Relaxed structures from a DFT study of the fcc Ir(111) / Si-terminated fluorite NiSi2(111) junction

They can include metastable forms and reference structures, such as a clean host or a free molecule. Learned potentials proposed many of the starting structures, and made any amorphous part.

One of the parted halves (65 Ir atoms), relaxed in r2SCAN with the first 26 atoms held:
65
Lattice="9.9396 0 0 -4.9698 8.608 0 0 0 36" pbc="T T F"
Ir 5.734 0.221 6.5
Ir 3.058 0.883 6.5
Ir 0.382 1.545 6.5
Ir 7.646 2.207 6.5
Ir 4.97 2.869 6.5
Ir 2.294 3.531 6.5
Ir -0.382 4.194 6.5
Ir 6.881 4.856 6.5
Ir 4.205 5.518 6.5
Ir 1.529 6.18 6.5
Ir -1.147 6.842 6.5
Ir -3.823 7.504 6.5
Ir 3.441 8.167 6.5
Ir 1.529 0.441 8.704
Ir 8.793 1.104 8.704
Ir 6.117 1.766 8.704
Ir 3.441 2.428 8.704
Ir 0.765 3.09 8.704
Ir -1.911 3.752 8.704
Ir 5.352 4.414 8.704
Ir 2.676 5.077 8.704
Ir 0 5.739 8.704
Ir -2.676 6.401 8.704
Ir 4.588 7.063 8.704
Ir 1.911 7.725 8.704
Ir -0.765 8.387 8.704
Ir 0 0 10.898
Ir 7.264 0.663 10.897
Ir 4.588 1.325 10.897
Ir 1.912 1.987 10.897
Ir -0.764 2.649 10.897
Ir 6.499 3.312 10.897
Ir 3.823 3.973 10.898
Ir 1.147 4.635 10.898
Ir -1.529 5.298 10.897
Ir 5.734 5.96 10.898
Ir 3.059 6.622 10.897
Ir 0.383 7.284 10.897
Ir -2.294 7.946 10.897
Ir 5.736 0.222 13.101
Ir 3.06 0.883 13.101
Ir 0.384 1.546 13.101
Ir 7.648 2.208 13.102
Ir 4.971 2.87 13.101
Ir 2.295 3.532 13.102
Ir -0.381 4.194 13.101
Ir 6.883 4.857 13.101
Ir 4.206 5.519 13.101
Ir 1.53 6.18 13.101
Ir -1.146 6.843 13.101
Ir -3.822 7.505 13.102
Ir 3.442 8.167 13.102
Ir 1.531 0.441 15.252
Ir 8.795 1.103 15.252
Ir 6.119 1.766 15.251
Ir 3.443 2.428 15.252
Ir 0.767 3.09 15.252
Ir -1.91 3.752 15.252
Ir 5.355 4.414 15.251
Ir 2.679 5.077 15.252
Ir 0.002 5.739 15.251
Ir -2.673 6.401 15.252
Ir 4.589 7.063 15.252
Ir 1.914 7.725 15.252
Ir -0.762 8.388 15.251

One of the parted halves (28 Ni and 56 Si atoms), relaxed in r2SCAN with the first 42 atoms held:
84
Lattice="9.9396 0 0 -4.9698 8.608 0 0 0 36" pbc="T T F"
Si 0.879 0.616 23.519
Si 7.269 1.846 23.519
Si 3.719 3.076 23.519
Si 0.169 4.305 23.519
Si 6.559 5.535 23.519
Si 3.009 6.765 23.519
Si -0.541 7.995 23.519
Ni 8.688 0.206 24.322
Ni 5.139 1.436 24.322
Ni 1.589 2.666 24.322
Ni -1.961 3.895 24.322
Ni 4.429 5.125 24.322
Ni 0.879 6.355 24.322
Ni -2.671 7.585 24.322
Si 3.009 1.026 25.126
Si -0.541 2.256 25.126
Si 5.849 3.486 25.126
Si 2.299 4.715 25.126
Si -1.251 5.945 25.126
Si 5.139 7.175 25.126
Si 1.589 8.404 25.126
Si 8.688 0.206 26.66
Si 5.139 1.436 26.66
Si 1.589 2.666 26.66
Si -1.961 3.895 26.66
Si 4.429 5.125 26.66
Si 0.879 6.355 26.66
Si -2.671 7.585 26.66
Ni 3.009 1.026 27.463
Ni -0.541 2.256 27.463
Ni 5.849 3.486 27.463
Ni 2.299 4.715 27.463
Ni -1.251 5.945 27.463
Ni 5.139 7.175 27.463
Ni 1.589 8.404 27.463
Si 0.879 0.616 28.266
Si 7.269 1.846 28.266
Si 3.719 3.076 28.266
Si 0.169 4.305 28.266
Si 6.559 5.535 28.266
Si 3.009 6.765 28.266
Si -0.541 7.995 28.266
Si 8.678 0.204 17.375
Si 5.128 1.434 17.375
Si 1.578 2.664 17.375
Si -1.972 3.893 17.375
Si 4.419 5.123 17.374
Si 0.868 6.353 17.375
Si -2.681 7.583 17.375
Ni 2.998 1.024 18.099
Ni -0.552 2.254 18.099
Ni 5.838 3.484 18.099
Ni 2.288 4.713 18.099
Ni -1.262 5.942 18.099
Ni 5.128 7.173 18.099
Ni 1.578 8.402 18.1
Si 0.868 0.614 18.82
Si 7.258 1.844 18.821
Si 3.708 3.074 18.82
Si 0.158 4.303 18.821
Si 6.548 5.533 18.82
Si 2.998 6.763 18.821
Si -0.552 7.992 18.821
Si 3 1.026 20.383
Si -0.551 2.255 20.383
Si 5.84 3.485 20.383
Si 2.289 4.715 20.383
Si -1.26 5.944 20.383
Si 5.129 7.174 20.383
Si 1.579 8.404 20.384
Ni 0.87 0.616 21.19
Ni 7.26 1.846 21.19
Ni 3.711 3.075 21.19
Ni 0.161 4.305 21.19
Ni 6.551 5.535 21.19
Ni 3 6.765 21.19
Ni -0.549 7.994 21.19
Si 8.681 0.205 21.989
Si 5.131 1.435 21.989
Si 1.582 2.664 21.989
Si -1.968 3.895 21.989
Si 4.422 5.124 21.989
Si 0.871 6.354 21.989
Si -2.678 7.584 21.989
